Relaxed structures: amorphous Zn39In37Sn24 oxide

A learned potential made each cell by melting and quenching, and DFT then relaxed it at 0 K.

A cell of the glass, with its volume free (In16O60Sn10Zn16), relaxed in r2SCAN+rVV10:
102
Lattice="10.9377 0 0 0 10.9377 0 0 0 10.9377" pbc="T T T"
O 6.647 6.653 0.004
O 6.419 3.967 0.061
O 3.392 6.69 0.084
Sn 9.168 9.224 0.622
O 1.929 9.532 0.649
O 3.922 3.946 0.723
O 9.484 4.91 0.708
O 1.299 4.003 0.9
Sn 6.341 10.626 0.892
O 2.031 1.379 1.035
O 1.009 6.955 1.301
O 10.533 10.399 1.397
Zn 3.334 10.753 1.364
In 5.591 2.903 1.638
In 2.641 5.5 1.704
O 10.251 2.259 1.839
O 8.898 7.731 1.881
O 5.035 0.855 2.016
In 6.901 7.056 1.989
O 8.037 10.439 2.078
O 5.882 8.934 2.172
Sn 8.87 3.733 2.255
O 7.513 2.332 2.433
In 10.343 6.355 2.407
Sn 1.251 2.643 2.518
In 1.192 9.042 2.629
O 7.499 5.166 2.726
In 9.59 0.669 3.075
O 3.174 9.663 3.145
O 3.432 6.722 3.191
O 2.266 4.153 3.471
O 10.161 4.641 3.517
O 5.234 3.522 3.596
O 2.64 1.474 3.838
O 0.401 7.531 3.826
Sn 4.543 8.295 3.811
Zn 7.298 9.706 3.752
Zn 4.289 0.368 3.938
O 0.262 10.462 3.935
O 6.192 7.114 3.989
O 0.168 2.212 4.298
Zn 6.724 2.228 4.345
O 8.183 0.904 4.632
In 6.309 5.09 4.568
O 5.501 9.923 4.631
Zn 2.692 5.905 4.782
In 3.619 3.046 4.975
Sn 1.239 0.697 5.245
Zn 0.071 3.978 5.206
O 5.151 1.535 5.444
O 7.611 3.651 5.53
Zn 10.879 7.012 5.539
O 7.988 9.354 5.513
O 4.264 4.923 5.685
O 3.862 7.689 5.713
O 1.176 5.425 5.912
Zn 8.844 1.96 6.143
O 2.574 10.497 6.202
Zn 7.775 7.656 6.272
In 6.351 10.858 6.324
O 2.039 2.232 6.524
O 6.651 6.126 6.509
O 9.389 6.403 6.559
O 10.671 0.588 6.687
O 10.095 3.316 6.905
In 2.314 8.552 6.904
Zn 9.262 10.152 6.891
O 0.251 8.357 7.006
Sn 4.727 6.247 7.195
In 8.284 4.713 7.265
O 7.919 0.719 7.446
Zn 3.308 0.966 7.647
Zn 1.546 5.243 7.836
O 4.915 10.692 7.821
O 2.901 6.602 7.911
Sn 0.382 2.056 8.024
O 8.464 8.674 8.004
Sn 10.001 7.449 8.408
O 5.463 7.78 8.498
O 5.234 4.854 8.564
O 7.917 3.33 8.8
O 2.541 9.096 8.937
O 4.074 2.235 9.012
O 1.132 3.712 9.032
O 8.524 6.153 9.015
O 1.811 1.017 9.094
In 5.959 2.841 9.222
Sn 4.474 9.349 9.154
Zn 8.305 1.294 9.322
O 0.495 6.297 9.276
Zn 7.234 7.766 9.377
O 10.187 1.238 9.55
O 10.48 8.741 10.066
In 2.608 2.769 10.388
Zn 7.952 4.972 10.416
In 1.698 7.756 10.393
O 6.792 1.208 10.548
Zn 0.097 4.732 10.473
In 4.951 5.53 10.476
In 0.718 0.073 10.624
O 7.473 9.394 10.573
O 4.624 10.133 10.896

A cell of the glass, with its volume free (In14O57Sn10Zn16), relaxed in r2SCAN+rVV10:
97
Lattice="10.7344 0 0 0 10.7344 0 0 0 10.7344" pbc="T T T"
O 5.524 2.676 0.043
In 0.432 7.278 0.09
O 5.738 10.499 0.185
O 6.426 5.329 0.447
O 8.163 1.822 0.481
In 4.478 6.416 0.782
Zn 3.723 2.922 0.978
Sn 7.317 3.585 1.015
Sn 1.428 0.353 1.148
O 2.179 6.852 1.163
In 7.706 7.67 1.369
In 7.225 0.456 1.578
In 4.548 9.444 1.71
O 9.72 7.152 1.764
O 5.759 7.669 2.062
O 8.836 4.038 2.184
O 8.165 9.468 2.245
O 1.029 4.709 2.416
O 2.999 10.665 2.433
O 0.777 1.709 2.534
Zn 9.986 5.423 2.599
O 0.429 9.946 2.639
O 3.418 2.869 2.845
O 6.459 3.117 2.796
O 4.171 5.624 2.866
Sn 2.234 6.252 3.078
O 5.688 10.732 3.058
Zn 9.993 8.458 3.175
O 3.465 8.073 3.313
O 8.394 1.145 3.463
Sn 1.527 3.198 3.686
Zn 5.094 4.147 3.685
Sn 10.304 0.691 3.913
In 4.206 1.214 4.011
In 8.299 3.292 4.077
In 2.118 9.389 4.063
In 5.195 7.231 4.17
O 0.923 7.453 4.158
In 7.352 10.133 4.356
O 9.297 5.457 4.496
O 10.442 2.648 4.642
O 7.03 8.106 4.679
O 9.41 9.586 4.671
O 1.992 4.936 4.786
O 2.414 2.059 5.185
O 4.922 2.881 5.159
O 6.018 5.525 5.179
O 0.93 10.592 5.302
O 3.602 10.348 5.42
In 0.299 5.885 5.741
In 7.993 6.546 5.679
O 6.304 0.385 5.908
O 7.891 3.053 6.061
O 4.52 7.627 6.211
Zn 3.249 3.438 6.278
O 9.858 7.542 6.52
O 9.37 0.685 6.572
Sn 10.304 9.563 6.564
Sn 6.125 2.377 6.682
Zn 10.176 2.54 6.66
Zn 5.098 9.487 6.663
Sn 2.479 0.615 6.852
O 10.426 4.443 7.082
Sn 5.236 5.965 7.121
O 3.24 5.078 7.168
O 4.066 1.931 7.544
Zn 7.736 10.695 7.476
O 7.255 6.406 7.629
O 1.138 1.832 7.696
O 1.296 9.757 7.718
O 5.773 4.084 7.793
O 6.613 9.171 7.89
O 3.88 10.208 8.275
O 6.738 1.415 8.407
O 9.34 9.582 8.408
Zn 8.36 7.947 8.474
Zn 10.128 4.852 8.917
O 4.584 6.311 9.047
O 1.656 7.029 9.015
Sn 2.672 5.339 9.061
In 2.687 8.79 9.164
Zn 0.016 10.42 9.33
Zn 8.096 2.265 9.355
In 4.775 1.08 9.485
Zn 1.344 2.354 9.554
O 1.121 4.245 9.621
Zn 5.366 4.268 9.637
Zn 7.635 5.834 9.568
O 9.618 6.604 9.613
Zn 5.822 8.914 9.617
O 8.424 4.056 9.801
O 7.26 7.747 10.152
O 0.149 1.131 10.517
O 4.161 8.383 10.648
O 1.2 9.357 10.642
O 2.867 1.432 10.657
O 3.639 4.599 10.695

A cell of the glass, with its volume free (In16O60Sn10Zn16), relaxed in r2SCAN+rVV10:
102
Lattice="10.9356 0 0 0 10.9356 0 0 0 10.9356" pbc="T T T"
O 6.236 10.55 0.104
O 9.294 0.303 0.151
O 4.18 8.422 0.345
O 8.792 3.353 0.382
O 5.303 4.384 0.424
In 10.198 4.976 0.739
In 4.739 6.429 0.698
O 2.545 10.794 0.709
In 0.451 0.304 0.879
Zn 4.521 0.172 0.978
In 6.844 3.013 1.039
O 0.785 6.54 1.103
Zn 7.629 7.176 1.187
O 8.901 8.678 1.151
Sn 7.874 10.437 1.249
O 5.146 1.943 1.536
Sn 3.704 3.296 1.502
O 3.059 5.177 1.715
O 0.508 9.218 1.671
O 9.076 6.212 1.979
Zn 9.379 2.383 2.234
O 6.058 6.807 2.234
O 7.835 1.258 2.29
Zn 2.454 9.479 2.267
O 0.15 1.566 2.388
Zn 1.95 6.518 2.695
O 10.307 4.071 2.845
O 4.385 10.302 2.782
O 7.357 3.935 2.914
O 7.186 9.636 2.967
O 2.956 2.258 3.07
O 3.306 7.886 3.139
In 9.964 8.309 3.136
In 5.446 8.471 3.216
In 0.996 2.884 3.707
Sn 8.743 5.203 3.682
O 9.851 10.151 4.149
O 2.066 10.381 4.124
Sn 3.92 0.693 4.203
In 7.765 0.274 4.325
O 0.908 7.239 4.269
O 8.674 7.161 4.333
O 5.814 1.245 4.503
In 6.542 3.176 4.72
O 1.908 4.306 4.894
O 8.368 2.176 5.125
In 2.812 8.428 5.126
O 4.768 4.07 5.223
O 5.505 7.636 5.171
O 0.39 1.745 5.301
Sn 0.416 10.705 5.331
O 7.357 5.146 5.383
O 10.052 5.137 5.456
Sn 1.033 5.826 5.758
O 4.32 9.936 5.779
O 3.229 1.459 5.884
O 7.47 9.886 5.871
Zn 3.19 3.359 6.075
In 5.238 5.822 6.148
O 3.035 6.593 6.195
Sn 8.681 6.498 6.299
In 9.785 2.319 6.649
O 1.587 9.492 6.615
O 9.948 8.009 6.706
Sn 5.918 8.94 6.662
O 10.121 0.137 6.989
O 7.36 7.568 7.431
In 3.232 10.901 7.356
In 8.736 9.555 7.549
O 0.936 6.252 7.699
O 0.185 3.451 7.755
O 8.648 5.197 7.94
Zn 0.536 8.253 7.902
O 3.1 3.571 8.019
O 5.782 4.838 7.996
O 4.663 8.017 7.975
Zn 7.337 3.67 8.205
Zn 2.972 6.944 8.24
O 1.77 0.952 8.315
O 8.439 2.135 8.267
O 6.781 10.011 8.39
Zn 10.519 5.15 8.643
Zn 0.152 0.092 8.778
Sn 1.533 2.801 9.121
Zn 6.034 0.698 9.24
Zn 7.854 6.49 9.166
O 10.224 9.357 9.164
O 4.233 10.573 9.159
Sn 4.551 3.977 9.373
O 1.718 8.095 9.534
O 6.044 2.563 9.554
In 5.584 8.818 9.75
O 3.635 5.817 9.764
Zn 9.225 1.95 9.993
O 9.657 6.428 10.092
O 0.229 1.626 10.157
O 0.728 4.398 10.22
Zn 2.822 9.482 10.236
O 6.606 7.096 10.436
O 3.102 2.922 10.551
Zn 1.996 5.781 10.751
In 10.701 8.11 10.861

A cell of the glass, with its volume free (In16O61Sn10Zn17), relaxed in r2SCAN+rVV10:
104
Lattice="10.8961 0 0 0 10.8961 0 0 0 10.8961" pbc="T T T"
Sn 1.265 6.029 0.125
O 6.248 0.639 0.261
O 3.445 0.657 0.323
O 5.065 3.139 0.33
Zn 9.07 6.137 0.292
O 1.325 9.63 0.287
Zn 1.47 0.768 0.35
O 10.059 0.944 0.465
O 8.138 2.871 0.455
O 2.761 7.147 0.913
Zn 3.642 4.276 1.012
Zn 10.594 8.758 1.018
In 6.094 9.386 0.969
O 10.571 6.821 1.288
Zn 2.923 9.133 1.304
O 7.724 5.369 1.421
Sn 4.872 1.472 1.541
O 1.824 4.912 1.888
O 7.529 8.158 1.888
O 10.295 3.57 1.967
O 1.197 1.106 2.321
Zn 1.459 3.065 2.403
In 8.148 3.483 2.518
O 4.683 5.14 2.522
O 5.117 10.544 2.464
In 10.102 0.778 2.624
O 8.146 10.819 2.637
O 3.545 2.515 2.694
O 10.452 9.519 2.739
Zn 10.889 5.534 2.764
In 6.437 6.406 2.762
O 6.284 2.26 2.899
In 3.089 6.455 3.092
O 4.817 7.794 3.08
O 2.619 9.456 3.269
Sn 8.405 9.003 3.517
O 1.114 7.06 3.671
Zn 5.09 3.617 3.78
Zn 2.395 1.066 3.943
O 8.986 2.069 3.964
O 7.085 4.632 3.953
Sn 4.51 9.591 4.107
In 7.11 0.951 4.3
Sn 0.866 9.003 4.332
O 1.271 2.831 4.383
O 7.649 7.291 4.404
O 10.265 5.062 4.515
O 6.697 9.763 4.657
O 4.093 0.558 4.956
O 9.768 8.933 4.996
O 2.896 5.511 5.134
O 1.144 10.86 5.133
In 10.332 3.046 5.291
In 8.32 5.56 5.408
Zn 2.526 3.577 5.566
O 4.499 3.395 5.7
In 0.896 6.125 5.759
O 4.458 8.496 5.763
In 6.421 8.035 6.041
O 1.439 8.117 6.1
O 6.643 1.598 6.233
Zn 4.535 5.307 6.348
O 6.471 5.969 6.493
O 10.017 1.507 6.65
Sn 4.609 1.542 6.686
O 8.98 4.072 6.672
O 9.883 6.542 6.83
Zn 9.596 8.477 6.827
O 2.249 2.051 6.929
Sn 0.798 0.535 7.036
Zn 3.117 7.941 7.025
O 0.991 4.601 7.43
O 7.732 8.683 7.482
In 8.172 2.405 7.621
O 10.687 9.765 7.677
O 4.119 6.448 7.821
O 4.919 10.676 7.765
Zn 6.721 10.182 8.22
Sn 10.077 5.088 8.315
Zn 6.468 5.645 8.373
O 4.229 2.257 8.568
O 6.74 3.673 8.742
In 2.329 3.272 8.828
O 2.784 8.655 8.811
O 1.646 0.178 8.864
O 7.56 0.904 8.856
O 9.72 3.122 8.92
O 8.482 6.096 9.262
Zn 8.339 8.03 9.347
Sn 0.804 9.094 9.27
O 0.622 7.078 9.388
In 3.7 10.514 9.44
Zn 5.873 1.97 9.598
In 3.963 7.017 9.863
O 7.114 9.319 10.037
O 2.828 4.991 10.131
O 5.836 6.167 10.154
O 9.749 9.177 10.201
O 10.587 4.919 10.392
O 1.258 2.606 10.521
In 8.336 0.112 10.609
In 6.711 4.356 10.756
O 4.392 8.945 10.831
Sn 10.157 2.957 10.869

A cell of the glass, with its volume free (In16O61Sn10Zn17), relaxed in r2SCAN+rVV10:
104
Lattice="10.9731 0 0 0 10.9731 0 0 0 10.9731" pbc="T T T"
O 5.097 4.677 0.093
Zn 6.521 6.134 0.263
In 6.772 3.256 0.351
O 8.949 3.367 0.406
O 10.606 10.691 0.538
O 2.755 6.863 0.644
O 2.459 9.467 0.739
O 5.826 7.866 0.883
In 7.088 9.735 0.904
O 0.124 7.696 1.135
Zn 3.756 5.245 1.309
O 8.4 0.665 1.474
O 0.227 2.329 1.49
O 2.263 4.005 1.706
Sn 9.311 6.927 1.703
O 3.268 1.04 1.793
O 7.651 5.798 1.935
Zn 9.767 3.627 2.118
Sn 1.915 8.152 2.153
O 8.639 8.803 2.159
O 6.423 2.885 2.35
In 10.304 10.52 2.595
Zn 5.069 7.827 2.739
Sn 1.869 2.17 2.751
O 10.168 5.438 2.82
O 6.367 10.271 2.82
O 4.656 5.891 2.916
Zn 1.118 5.075 3.003
O 3.565 8.962 3.105
In 4.422 10.967 3.227
In 7.648 1.459 3.317
Zn 6.568 5.708 3.545
O 0.671 9.144 3.461
O 1.82 6.721 3.61
Zn 5.146 3.196 3.716
O 9.228 2.83 3.822
O 0.791 0.781 3.897
Sn 7.693 9.087 4.011
O 3.405 2.257 4.071
O 1.127 3.512 4.181
O 6.377 7.615 4.166
O 8.87 10.827 4.17
O 5.941 1.475 4.583
Zn 9.21 4.615 4.559
Zn 3.584 6.268 4.557
Zn 0.197 7.415 4.83
O 9.22 8.033 4.807
In 1.841 10.112 5.038
Zn 10.775 2.177 5.118
O 4.571 4.4 5.117
O 7.454 5.193 5.216
O 3.853 10.68 5.211
Sn 2.82 3.437 5.646
O 10.27 5.774 5.71
O 6.832 9.785 5.712
O 4.157 7.5 6.007
O 2.294 5.383 6.09
Zn 8.515 6.723 6.075
O 1.357 8.327 6.147
Sn 5.189 0.818 6.326
Zn 5.894 8.186 6.305
In 8.583 10.793 6.376
O 9.567 1.617 6.495
Zn 6.001 4.784 6.48
O 1.112 3.007 6.732
O 3.77 2.176 6.995
O 1.505 10.882 7.053
O 7.011 0.869 7.309
In 0.389 4.997 7.261
Sn 3.253 6.579 7.524
O 7.332 7.368 7.476
Zn 0.285 9.148 7.498
O 6.362 3.329 7.645
O 9.441 9.506 7.726
In 8.268 2.61 7.825
O 4.752 5.401 7.909
O 4.89 10.526 7.861
O 9.69 4.097 8.217
In 2.975 9.825 8.161
In 1.776 1.737 8.256
O 1.709 5.932 8.62
O 10.031 6.772 8.686
O 3.819 8.049 8.837
Sn 8.534 8.129 8.885
In 4.77 3.71 9.072
O 1.145 8.912 9.219
In 6.388 0.265 9.258
O 2.754 3.221 9.485
O 2.637 0.356 9.626
O 8.187 1.464 9.638
O 0.196 2.03 9.725
Sn 9.23 5.137 9.85
O 7.299 4.817 9.888
O 7.613 9.569 9.869
O 5.456 2.002 10.197
In 0.953 7.067 10.207
Zn 1.212 10.365 10.572
O 8.566 7.029 10.746
In 1.253 3.523 10.841
O 0.003 5.201 10.843
In 4.109 8.508 10.851
O 5.238 10.377 10.917
Zn 3.941 0.947 10.962
Sn 9.682 1.434 10.968

A cell of the glass, with its volume free (In16O60Sn10Zn16), relaxed in r2SCAN+rVV10:
102
Lattice="10.8888 0 0 0 10.8888 0 0 0 10.8888" pbc="T T T"
O 10.494 0.122 0.137
Zn 0.826 1.604 0.05
O 4.722 6.498 0.116
O 9.356 5.144 0.172
Zn 3.629 1.663 0.285
O 7.667 2.189 0.254
O 2.694 8.282 0.427
Sn 7.683 6.146 0.466
Zn 4.632 8.477 0.542
O 2.309 0.276 0.713
Sn 9.298 3.228 0.777
O 1.457 5.916 0.776
In 9.476 9.326 0.758
Zn 7.087 0.438 1.088
O 8.597 7.612 1.417
O 0.277 2.774 1.531
O 3.557 3.359 1.464
Zn 1.704 4.162 1.555
In 4.833 5.151 1.665
O 5.239 0.783 1.773
O 0.33 9 1.88
In 1.792 7.513 2.233
O 6.708 6.092 2.252
O 5.283 8.633 2.388
O 8.169 10.175 2.392
In 1.176 10.862 2.451
O 6.05 3.699 2.621
O 8.808 3.718 2.681
In 7.273 8.194 2.929
Sn 4.708 2.327 2.988
O 3.494 6.028 3.107
O 0.845 4.73 3.221
O 2.912 1.2 3.255
In 4.362 10.227 3.263
O 2.447 9.417 3.4
O 10.62 0.861 3.595
In 10.589 2.951 3.685
Sn 7.415 4.75 3.823
O 8.54 6.467 4.222
O 1.438 7.126 4.301
In 9.146 10.44 4.317
O 3.949 3.419 4.561
Sn 2.283 4.915 4.559
O 4.971 0.792 4.692
Zn 4.344 7.006 4.678
O 7.267 9.107 4.844
O 6.041 6.108 4.956
O 10.52 8.999 5
O 1.468 2.935 5.052
In 10.394 6.775 5.114
Sn 3.009 1.642 5.249
O 6.727 3.576 5.307
O 9.498 3.701 5.339
Sn 1.69 8.966 5.298
O 8.079 0.865 5.453
O 3.758 8.638 5.554
Zn 6.463 10.834 5.843
O 1.939 0.026 5.956
O 0.792 5.332 6.036
O 3.475 5.61 6.035
In 7.401 7.368 5.996
Zn 5.173 4.477 6.06
Zn 0.188 3.57 6.45
In 8.142 2.645 6.514
O 9.242 7.042 6.923
O 1.244 8.089 7.091
O 3.354 1.94 7.188
O 5.75 10.3 7.536
In 1.963 6.133 7.606
O 6.082 7.666 7.585
In 4.152 8.828 7.61
O 0.255 2.182 7.652
Sn 1.749 0.832 7.911
O 8.683 9.657 7.949
Zn 10.363 8.616 7.956
O 8.037 4.136 8.128
O 5.358 4.206 8.076
Zn 9.218 5.548 8.131
O 7.627 1.55 8.301
O 3.591 7.098 8.604
O 0.319 10.488 8.557
Zn 3.692 3.254 8.655
O 0.116 5.503 8.743
O 3.014 10.297 8.722
Sn 7.056 9.113 8.929
Zn 4.826 0.288 9.043
In 5.516 6.103 9.001
Zn 0.748 3.636 9.11
O 2.521 4.706 9.138
In 9.345 0.589 9.174
Sn 6.805 3.056 9.396
O 2.172 2.044 9.6
O 7.391 7.154 9.673
O 5.019 2.037 9.777
O 5.302 9.373 9.894
O 10.136 2.608 9.956
O 10.655 8.222 9.995
In 1.422 9.618 10.305
Zn 2.836 6.409 10.357
Zn 10.842 6.376 10.503
O 7.878 10.26 10.457
O 6.476 4.676 10.591
